Relaxed surfaces of MnCu4 (I4/m)

Miller indices refer to the conventional cell with roughly a = 5.8 Å, c = 3.6 Å. A slab's termination, or an adsorbate's site, needn't be the most stable one. Unless it was free, the lattice is the bulk crystal's, which may come from another functional.

A (121) slab (16 Cu and 4 Mn atoms, net moment 16.4 μB), relaxed in RPBE:
20
Lattice="4.564 0 0 2.2201 6.5514 0 0 0 20.7299" pbc="T T F"
Mn 3.832 1.37 7.093
Cu 1.554 0.033 7.206
Cu 1.53 2.681 7.165
Cu 3.79 4.006 7.162
Cu 6.068 5.271 7.168
Cu 3.057 0.039 9.302
Cu 0.764 1.326 9.292
Cu 3.039 2.63 9.302
Mn 5.299 3.952 9.273
Cu 3.003 5.268 9.303
Cu 2.265 1.33 11.428
Cu 4.54 2.633 11.438
Cu 2.247 3.921 11.428
Cu 4.521 5.243 11.427
Mn 0.005 0.008 11.457
Cu 3.75 3.926 13.524
Cu 3.774 1.279 13.565
Mn 1.472 2.59 13.637
Cu 6.02 5.24 13.562
Cu 3.734 6.505 13.568

A (121) slab with H added as an adsorbate (32 Cu, 1 H and 8 Mn atoms, net moment 32.9 μB), relaxed in RPBE with the first 20 atoms held:
41
Lattice="-2.3439 6.5514 0 -9.128 0 0 0 0 20.7299" pbc="T T F"
Mn -5.296 1.37 5.843
Mn -0.732 1.37 5.843
Cu -7.598 2.681 5.915
Cu -3.034 2.681 5.915
Cu -9.902 4.006 5.912
Cu -5.338 4.006 5.912
Cu -7.624 5.271 5.918
Cu -3.06 5.271 5.918
Cu -7.574 0.033 5.956
Cu -3.01 0.033 5.956
Cu -8.364 1.326 8.042
Cu -3.8 1.326 8.042
Mn -8.393 3.952 8.023
Mn -3.829 3.952 8.023
Cu -6.071 0.039 8.052
Cu -1.507 0.039 8.052
Cu -6.089 2.63 8.052
Cu -1.525 2.63 8.052
Cu -10.689 5.268 8.053
Cu -6.125 5.268 8.053
Mn -4.561 0.007 10.205
Cu -6.87 1.328 10.173
Cu -2.303 1.338 10.187
Cu -9.149 2.632 10.178
Cu -4.593 2.635 10.183
Cu -6.867 3.923 10.203
Cu -2.321 3.925 10.172
Cu -9.171 5.243 10.169
Cu -4.613 5.246 10.165
Mn -2.348 6.547 10.217
Cu -5.373 1.26 12.301
Cu -0.797 1.275 12.305
Cu -9.929 3.919 12.251
Cu -5.388 3.926 12.318
Cu -7.673 5.233 12.307
Cu -3.115 5.238 12.341
Cu -9.968 6.493 12.315
Cu -5.415 6.532 12.298
Mn -7.662 2.581 12.384
Mn -3.095 2.598 12.382
H -3.937 4.01 13.292

A (121) slab with H added as an adsorbate (32 Cu, 1 H and 8 Mn atoms, net moment 32.8 μB), relaxed in RPBE with the first 20 atoms held:
41
Lattice="-2.3439 6.5514 0 -9.128 0 0 0 0 20.7299" pbc="T T F"
Mn -5.296 1.37 5.843
Mn -0.732 1.37 5.843
Cu -7.598 2.681 5.915
Cu -3.034 2.681 5.915
Cu -9.902 4.006 5.912
Cu -5.338 4.006 5.912
Cu -7.624 5.271 5.918
Cu -3.06 5.271 5.918
Cu -7.574 0.033 5.956
Cu -3.01 0.033 5.956
Cu -8.364 1.326 8.042
Cu -3.8 1.326 8.042
Mn -8.393 3.952 8.023
Mn -3.829 3.952 8.023
Cu -6.071 0.039 8.052
Cu -1.507 0.039 8.052
Cu -6.089 2.63 8.052
Cu -1.525 2.63 8.052
Cu -10.689 5.268 8.053
Cu -6.125 5.268 8.053
Mn -9.123 0.014 10.214
Mn -4.55 0.001 10.213
Cu -6.859 1.324 10.168
Cu -2.297 1.324 10.155
Cu -9.163 2.621 10.2
Cu -4.58 2.63 10.189
Cu -6.883 3.911 10.168
Cu -2.317 3.914 10.177
Cu -9.169 5.241 10.173
Cu -4.609 5.255 10.193
Cu -5.379 1.277 12.297
Cu -9.937 3.934 12.264
Cu -5.386 3.922 12.26
Cu -7.672 5.237 12.304
Cu -3.099 5.2 12.297
Cu -9.97 6.501 12.313
Cu -0.807 1.266 12.373
Mn -7.671 2.574 12.374
Mn -3.093 2.563 12.384
Cu -5.396 6.509 12.366
H -2.258 1.206 13.355

A (121) slab with H added as an adsorbate (32 Cu, 1 H and 8 Mn atoms, net moment 33.1 μB), relaxed in RPBE with the first 20 atoms held:
41
Lattice="-2.3439 6.5514 0 -9.128 0 0 0 0 20.7299" pbc="T T F"
Mn -5.296 1.37 5.843
Mn -0.732 1.37 5.843
Cu -7.598 2.681 5.915
Cu -3.034 2.681 5.915
Cu -9.902 4.006 5.912
Cu -5.338 4.006 5.912
Cu -7.624 5.271 5.918
Cu -3.06 5.271 5.918
Cu -7.574 0.033 5.956
Cu -3.01 0.033 5.956
Cu -8.364 1.326 8.042
Cu -3.8 1.326 8.042
Mn -8.393 3.952 8.023
Mn -3.829 3.952 8.023
Cu -6.071 0.039 8.052
Cu -1.507 0.039 8.052
Cu -6.089 2.63 8.052
Cu -1.525 2.63 8.052
Cu -10.689 5.268 8.053
Cu -6.125 5.268 8.053
Cu -4.612 5.247 10.143
Mn -4.553 0.008 10.214
Cu -6.863 1.328 10.171
Cu -2.3 1.316 10.194
Cu -9.151 2.635 10.177
Cu -4.594 2.647 10.203
Cu -6.871 3.925 10.196
Cu -2.332 3.924 10.192
Cu -9.17 5.243 10.168
Mn -11.47 6.551 10.205
Cu -5.359 1.268 12.313
Cu -0.775 1.292 12.298
Cu -9.95 3.925 12.258
Cu -5.382 3.926 12.317
Cu -7.7 5.237 12.298
Cu -3.118 5.237 12.347
Cu -9.97 6.499 12.308
Mn -7.652 2.589 12.379
Mn -3.086 2.562 12.386
Cu -5.392 6.476 12.369
H -4.575 5.128 13.282

A (121) slab with N added as an adsorbate (32 Cu, 8 Mn and 1 N atoms, net moment 24.6 μB), relaxed in RPBE with the first 20 atoms held:
41
Lattice="-2.3439 6.5514 0 -9.128 0 0 0 0 20.7299" pbc="T T F"
Mn -5.296 1.37 5.843
Mn -0.732 1.37 5.843
Cu -7.598 2.681 5.915
Cu -3.034 2.681 5.915
Cu -9.902 4.006 5.912
Cu -5.338 4.006 5.912
Cu -7.624 5.271 5.918
Cu -3.06 5.271 5.918
Cu -7.574 0.033 5.956
Cu -3.01 0.033 5.956
Cu -8.364 1.326 8.042
Cu -3.8 1.326 8.042
Mn -8.393 3.952 8.023
Mn -3.829 3.952 8.023
Cu -6.071 0.039 8.052
Cu -1.507 0.039 8.052
Cu -6.089 2.63 8.052
Cu -1.525 2.63 8.052
Cu -10.689 5.268 8.053
Cu -6.125 5.268 8.053
Cu -2.322 1.332 10.147
Cu -6.868 3.914 10.14
Cu -6.856 1.343 10.179
Cu -9.137 2.634 10.18
Cu -4.568 2.619 10.193
Cu -2.304 3.92 10.164
Cu -4.631 5.221 10.151
Cu -9.178 5.254 10.152
Mn -6.903 6.537 10.197
Mn -2.351 6.544 10.382
Cu -8.323 4.004 12.238
Cu -6.072 0.081 12.292
Cu -1.902 0.05 12.34
Cu -1.54 2.61 12.265
Cu -6.07 2.772 12.27
Cu -3.825 4.022 12.256
N -2.391 6.538 12.316
Cu -6.238 5.279 12.362
Mn -3.91 1.472 12.542
Cu -10.492 5.002 12.458
Mn -8.252 1.531 12.558
